Relaxed structures from a DFT study of the aqueous equilibrium [In(NH3)2(H2O)4]³⁺ ⇌ [In(NH3)2(OH)(H2O)3]²⁺ + H⁺

They can include metastable forms and fragments. Learned potentials proposed many of the starting structures.

A dissolved species (14 H, 1 In, 2 N and 4 O atoms, charge +3, singlet), relaxed in B3LYP-D4 in a continuum of water:
21
pbc="F F F"
In -0.01 0.042 -0.02
N 0.576 -0.756 -1.989
H 0.796 -1.756 -1.942
H -0.176 -0.638 -2.676
H 1.405 -0.278 -2.358
N -0.62 0.784 1.963
H -0.316 0.155 2.713
H -0.213 1.706 2.152
H -1.638 0.879 2.034
O -1.657 1.193 -1.03
O 1.732 -0.95 1.008
O -1.372 -1.739 0.169
O 1.231 1.902 -0.285
H -2.502 0.715 -1.102
H -1.871 2.053 -0.627
H 2.475 -1.205 0.434
H 1.501 -1.749 1.515
H -1.919 -1.791 0.972
H -0.939 -2.607 0.085
H 2.082 1.896 0.188
H 1.438 2.144 -1.204

A dissolved species (16 H, 1 In, 2 N and 5 O atoms, charge +3, singlet), relaxed in B3LYP-D4 in a continuum of water:
24
pbc="F F F"
In 0.066 -0.019 0.051
N 1.673 -0.226 1.521
H 1.336 -0.659 2.386
H 2.072 0.685 1.768
H 2.435 -0.809 1.162
N -1.548 0.203 -1.413
H -1.26 0.797 -2.197
H -2.379 0.633 -0.992
H -1.833 -0.702 -1.799
O -1.362 0.371 1.88
O -0.771 -2.088 0.738
O -0.043 2.281 0.453
O 1.073 -1.662 -1.268
O 1.685 1.008 -1.312
H 1.799 -1.328 -1.82
H -2.273 0.613 1.643
H 2.011 1.867 -0.996
H -1.739 -2.143 0.807
H -0.148 2.847 -0.329
H 1.404 1.161 -2.23
H -1.446 -0.367 2.507
H -0.738 2.552 1.076
H -0.496 -2.872 0.236
H 0.483 -2.144 -1.872

A dissolved species (14 H, 1 In, 2 N and 4 O atoms, charge +3, singlet), relaxed in B3LYP-D4 in a continuum of water:
21
pbc="F F F"
In -0.024 0.026 0.051
N -0.463 1.212 1.852
H -0.08 0.775 2.697
H -1.472 1.323 1.997
H -0.059 2.152 1.785
N 0.328 -1.149 -1.778
H 0.901 -0.626 -2.448
H 0.818 -2.026 -1.573
H -0.551 -1.392 -2.248
O -1.508 1.343 -1.024
O -1.617 -1.41 0.739
O 1.54 -1.101 1.207
O 1.597 1.507 -0.452
H 1.297 2.311 -0.912
H -1.455 -1.818 1.608
H -1.437 1.358 -1.995
H 1.734 -2.001 0.89
H -1.837 -2.143 0.138
H 2.401 -0.652 1.279
H -2.443 1.157 -0.829
H 2.332 1.154 -0.983

A dissolved species (14 H, 1 In, 2 N and 4 O atoms, charge +3, singlet), relaxed in B3LYP-D4 in a continuum of water:
21
pbc="F F F"
In 0.037 -0.078 -0.021
N 2.147 -0.576 -0.466
H 2.631 0.206 -0.918
H 2.223 -1.384 -1.094
H 2.665 -0.804 0.388
N -0.973 -1.729 -1.088
H -0.75 -1.725 -2.089
H -0.693 -2.643 -0.718
H -1.992 -1.662 -1.001
O 0.097 -1.192 1.92
O -0.148 1.309 -1.769
O 0.835 1.677 1.14
O -1.972 0.662 0.655
H 0.36 -0.653 2.688
H -0.728 -1.641 2.177
H -0.119 2.256 -1.543
H -0.939 1.191 -2.325
H 1.465 2.245 0.661
H 0.15 2.275 1.487
H -2.072 0.735 1.621
H -2.224 1.531 0.295

A dissolved species with 12 outer waters (38 H, 1 In, 2 N and 16 O atoms, charge +3, singlet), relaxed in B3LYP-D4 in a continuum of water:
57
pbc="F F F"
In 0.754 -0.362 -0.714
N 1.406 -1.225 -2.657
H 2.194 -1.868 -2.541
H 0.637 -1.749 -3.094
H 1.699 -0.491 -3.309
N 0.031 0.472 1.195
H 0.291 -0.092 2.009
H 0.391 1.417 1.347
H -0.99 0.542 1.196
O -0.534 1.032 -1.919
O 2.279 -1.616 0.291
O -0.849 -1.925 -0.54
O 2.303 1.28 -0.857
H -1.347 0.594 -2.297
H -0.856 1.814 -1.386
H 3.156 -1.164 0.302
H 2.052 -1.886 1.235
H -1.725 -1.505 -0.291
H -1.018 -2.336 -1.434
H 3.207 0.93 -0.655
H 2.296 1.643 -1.785
O -3.186 -0.724 -0.097
H -3.149 0.124 0.431
H -3.924 -1.24 0.262
O -3.023 1.599 1.225
H -2.674 1.559 2.147
H -2.43 2.21 0.732
O 1.543 -2.475 2.667
H 0.804 -3.038 2.329
H 1.11 -1.794 3.223
O -1.257 3.076 -0.356
H -0.371 3.322 0.02
H -1.593 3.875 -0.791
O -2.729 -0.269 -2.746
H -3.098 -0.416 -1.841
H -3.418 0.18 -3.259
O 0.168 -0.461 4.192
H -0.171 -1.005 4.922
H 0.859 0.086 4.601
O 1.697 2.065 -3.333
H 1.68 3.013 -3.536
H 0.779 1.833 -3.081
O 4.523 -0.051 -0.034
H 5.028 0.308 0.713
H 5.189 -0.369 -0.666
O -1.291 -2.581 -3.092
H -1.921 -1.829 -3.177
H -1.777 -3.373 -3.367
O -0.402 -3.914 1.385
H -0.612 -3.246 0.695
H -1.242 -4.084 1.838
O 1.283 3.535 0.475
H 1.766 2.77 0.093
H 1.531 3.56 1.412
O -2.039 1.335 3.802
H -1.265 0.74 3.908
H -1.765 2.172 4.206

A dissolved species with 12 outer waters (40 H, 1 In, 2 N and 17 O atoms, charge +3, singlet), relaxed in B3LYP-D4 in a continuum of water:
60
pbc="F F F"
In -0.298 0.237 0.515
N 1.146 -0.308 2.083
H 0.666 -0.657 2.916
H 1.716 0.493 2.366
H 1.789 -1.049 1.756
N -1.727 1.073 -0.949
H -1.208 1.651 -1.621
H -2.443 1.66 -0.514
H -2.207 0.334 -1.469
O -2.134 0.391 1.98
O -0.989 -1.952 0.936
O -0.376 2.378 1.555
O 0.377 -0.838 -1.396
O 1.55 1.418 -0.341
H 1.349 -0.953 -1.481
H -2.952 0.104 1.49
H 1.934 2.033 0.341
H -1.808 -2.184 0.433
H -0.421 3.173 0.961
H 1.224 1.991 -1.085
H -2.032 -0.26 2.715
H -1.207 2.358 2.057
H -0.333 -2.659 0.696
H -0.043 -1.702 -1.65
O 2.922 -2.355 0.836
H 3.756 -2.703 1.185
H 3.161 -1.776 0.072
O -4.243 -0.472 0.536
H -3.851 -1.166 -0.038
H -4.603 0.191 -0.072
O -0.287 4.546 -0.068
H 0.522 5.042 0.208
H -1.014 5.187 -0.06
O -1.713 -1.797 3.613
H -0.956 -1.796 4.218
H -1.35 -2.069 2.741
O -0.706 -3.224 -2.02
H -0.159 -3.693 -1.353
H -0.506 -3.628 -2.899
O 3.122 -0.616 -1.231
H 3.773 -0.449 -1.928
H 2.784 0.262 -0.934
O 0.315 2.943 -2.183
H 0.752 3.379 -2.929
H 0.071 3.66 -1.549
O 2.118 5.615 0.718
H 2.131 6.331 1.374
H 2.699 5.918 0.002
O 2.414 2.992 1.684
H 1.53 2.87 2.079
H 2.409 3.926 1.378
O -3.03 -2.624 -0.768
H -2.289 -2.899 -1.366
H -3.515 -3.437 -0.56
O 0.773 -3.88 0.237
H 0.752 -4.684 0.777
H 1.634 -3.431 0.442
O -0.131 -4.319 -4.47
H -0.818 -4.921 -4.798
H -0.036 -3.652 -5.169

A dissolved species (13 H, 1 In, 2 N and 4 O atoms, charge +2, singlet), relaxed in B3LYP-D4 in a continuum of water:
20
pbc="F F F"
In -0.004 0.194 0.224
N 0.421 -1.413 -1.261
H -0.347 -1.521 -1.93
H 0.559 -2.322 -0.807
H 1.269 -1.214 -1.8
N 1.97 -0.152 1.253
H 2.087 0.486 2.046
H 2.765 0.001 0.624
H 2.055 -1.106 1.618
O -0.545 1.704 1.519
O -1.991 0.416 -0.965
O 0.925 1.653 -1.287
O -1.059 -1.417 1.476
H -1.406 2.065 1.258
H -2.78 0.338 -0.401
H -2.073 1.283 -1.399
H 0.712 1.503 -2.224
H 0.69 2.58 -1.109
H -1.626 -2.043 0.993
H -1.622 -1.035 2.171

A dissolved species (11 H, 1 In, 2 N and 3 O atoms, charge +2, singlet), relaxed in B3LYP-D4 in a continuum of water:
17
pbc="F F F"
In 0.089 -0.367 -0.209
N 1.131 -0.126 1.705
H 1.036 0.829 2.068
H 0.758 -0.763 2.417
H 2.134 -0.319 1.613
N -1.037 1.435 -0.758
H -0.937 2.167 -0.046
H -2.039 1.237 -0.855
H -0.71 1.826 -1.648
O 1.964 0.433 -1.249
O 0.232 -2.012 -1.392
O -1.706 -1.189 0.966
H -0.469 -2.642 -1.164
H 1.964 0.313 -2.214
H -2.348 -1.664 0.41
H -2.224 -0.53 1.46
H 2.161 1.375 -1.102

A dissolved species (15 H, 1 In, 2 N and 5 O atoms, charge +2, singlet), relaxed in B3LYP-D4 in a continuum of water:
23
pbc="F F F"
In 0.086 -0.179 0.339
N -0.563 0.323 -1.712
H -1.359 -0.249 -2.011
H -0.849 1.304 -1.783
H 0.193 0.176 -2.389
N -0.557 -2.368 0.246
H -0.955 -2.664 1.142
H 0.231 -2.988 0.043
H -1.271 -2.542 -0.467
O 1.808 1.462 -0.107
O 2.019 -1.336 -0.51
O -2.232 -0.17 0.975
O 0.734 -0.285 2.28
O -0.8 2.108 0.947
H -0.817 2.778 0.244
H 2.322 1.317 -0.918
H 2.873 -0.931 -0.286
H -2.438 0.773 1.098
H 1.221 0.52 2.51
H -0.306 2.516 1.677
H 2.036 -1.448 -1.475
H -2.87 -0.496 0.319
H 1.495 2.379 -0.161

A dissolved species (13 H, 1 In, 2 N and 4 O atoms, charge +2, singlet), relaxed in B3LYP-D4 in a continuum of water:
20
pbc="F F F"
In -0.032 0.251 0.223
N -0.113 1.903 -1.287
H -0.028 2.818 -0.834
H 0.636 1.839 -1.983
H -1.002 1.899 -1.797
N 2.172 -0.179 0.155
H 2.65 0.38 -0.559
H 2.618 0.035 1.053
H 2.365 -1.163 -0.054
O -0.271 -1.75 1.328
O -2.317 0.115 0.06
O -0.188 1.445 1.905
O -0.267 -1.153 -1.586
H 0.376 -1.001 -2.3
H -2.661 -0.693 -0.358
H -0.137 0.899 2.704
H -1.172 -1.887 1.667
H 0.315 -1.851 2.097
H -0.174 -2.092 -1.35
H -2.771 0.184 0.917

A dissolved species (13 H, 1 In, 2 N and 4 O atoms, charge +2, singlet), relaxed in B3LYP-D4 in a continuum of water:
20
pbc="F F F"
In -0.2 -0.3 -0.08
N -1.35 1.251 1.056
H -0.964 1.403 1.993
H -2.328 0.969 1.171
H -1.348 2.156 0.575
N 1.315 -1.504 -1.196
H 1.673 -0.997 -2.01
H 2.121 -1.748 -0.612
H 0.912 -2.381 -1.538
O 1.534 1.237 -0.054
O -0.667 0.758 -2.062
O -1.652 -1.768 -0.26
O 0.817 -1.029 1.844
H 2.119 1.153 0.718
H 1.285 2.176 -0.091
H -1.604 0.72 -2.319
H -0.423 1.699 -2.098
H -2.465 -1.504 0.196
H 0.463 -1.875 2.168
H 0.765 -0.419 2.6

A dissolved species (13 H, 1 In, 2 N and 4 O atoms, charge +2, singlet), relaxed in B3LYP-D4 in a continuum of water:
20
pbc="F F F"
In 0.242 0.169 -0.226
N -0.061 1.201 1.739
H -1.041 1.46 1.889
H 0.492 2.062 1.787
H 0.222 0.612 2.528
N 0.186 -1.189 -1.998
H 0.427 -2.153 -1.751
H -0.742 -1.209 -2.43
H 0.849 -0.885 -2.718
O 1.71 1.375 -1.054
O 1.628 -1.374 0.763
O -1.538 1.294 -1.127
O -1.42 -1.281 0.492
H 1.951 2.088 -0.444
H 1.498 -1.499 1.719
H 2.572 -1.164 0.655
H -2.384 1.192 -0.657
H -1.396 2.253 -1.204
H -1.086 -2.055 0.977
H -2.109 -0.897 1.06

A dissolved species with 12 outer waters (37 H, 1 In, 2 N and 16 O atoms, charge +2, singlet), relaxed in B3LYP-D4 in a continuum of water:
56
pbc="F F F"
In 0.45 0.58 0.811
N 0.75 1.894 -1.001
H 0.612 2.88 -0.754
H 1.691 1.803 -1.394
H 0.089 1.66 -1.745
N 2.493 0.941 1.66
H 2.779 1.922 1.51
H 2.483 0.756 2.67
H 3.202 0.334 1.242
O 0.122 -1.003 2.368
O -1.574 0.033 -0.043
O -0.515 2.078 1.998
O 1.281 -1.098 -0.398
H 1.099 -1.024 -1.38
H -1.767 -0.953 0.023
H -0.163 2.044 2.901
H -0.842 -1.174 2.563
H 0.554 -0.734 3.219
H 0.974 -2.008 -0.153
H -2.264 0.468 0.52
O 2.511 0.785 -4.169
H 3.312 0.885 -3.63
H 2.155 1.684 -4.242
O 0.733 -0.964 -2.995
H -0.163 -0.555 -3.04
H 1.353 -0.34 -3.444
O 1.553 -0.073 4.476
H 1.078 0.499 5.1
H 1.998 -0.731 5.034
O -2.18 -2.536 0.091
H -1.322 -3.021 0.055
H -2.579 -2.634 -0.808
O -2.991 1.201 1.935
H -2.107 1.665 2.065
H -3.673 1.886 1.885
O 0.498 -3.709 -2.874
H 0.648 -2.746 -3.03
H 1.259 -4.156 -3.274
O 0.324 -3.619 -0.173
H 0.729 -4.36 0.303
H 0.433 -3.805 -1.143
O 0.299 4.326 0.858
H -0.084 5.117 1.263
H -0.075 3.542 1.36
O -3.056 -2.516 -2.515
H -2.714 -1.615 -2.721
H -4.013 -2.463 -2.656
O -2.515 -1.466 2.701
H -2.604 -1.931 1.844
H -2.846 -0.559 2.521
O -1.83 -0.027 -2.773
H -2.207 0.748 -3.214
H -1.806 0.184 -1.809
O 2.989 3.83 1.127
H 2.041 4.084 1.01
H 3.398 3.986 0.263

A dissolved species with 12 outer waters (39 H, 1 In, 2 N and 17 O atoms, charge +2, singlet), relaxed in B3LYP-D4 in a continuum of water:
59
pbc="F F F"
In 0.19 0.045 0.488
N -0.774 0.725 -1.38
H -1.519 1.397 -1.165
H -0.147 1.148 -2.074
H -1.206 -0.094 -1.826
N 0.104 -2.225 0.205
H -0.412 -2.687 0.959
H 1.038 -2.637 0.171
H -0.371 -2.441 -0.68
O 1.666 1.913 0.494
O 2.084 -0.469 -0.955
O -2.065 -0.619 0.914
O 1.049 -0.326 2.374
O -0.787 1.965 1.534
H -1.509 2.332 0.971
H 2.15 2.137 -0.333
H 2.698 -1.142 -0.55
H -2.735 0.023 1.238
H 1.567 0.443 2.658
H -1.209 1.782 2.407
H 1.784 -0.852 -1.816
H -2.12 -1.394 1.525
H 1.124 2.68 0.735
O -1.865 -2.749 2.605
H -1.49 -2.201 3.338
H -2.666 -3.159 2.963
O -2.086 1.376 3.899
H -1.62 0.543 4.169
H -2.035 1.979 4.655
O -1.243 -2.084 -2.508
H -0.411 -1.841 -2.978
H -1.782 -2.555 -3.16
O 1.152 -1.149 -3.431
H 1.734 -1.582 -4.073
H 1.106 -0.191 -3.694
O -2.896 2.616 -0.104
H -3.205 3.531 -0.18
H -3.491 2.185 0.551
O 1.015 1.518 -3.74
H 1.808 1.81 -3.241
H 1.038 1.982 -4.608
O 3.03 1.899 -1.876
H 2.924 0.952 -1.611
H 3.982 2.059 -1.952
O 3.714 -2.272 0.198
H 3.712 -3.119 -0.272
H 3.295 -2.46 1.08
O 2.508 -2.532 2.613
H 1.881 -3.269 2.659
H 1.941 -1.709 2.545
O -0.698 -0.918 4.237
H 0.018 -0.689 3.563
H -0.239 -1.134 5.062
O -3.968 1.131 1.942
H -4.824 0.758 2.196
H -3.456 1.259 2.776
O 1.071 2.822 -6.187
H 0.235 3.27 -6.396
H 1.215 2.219 -6.935
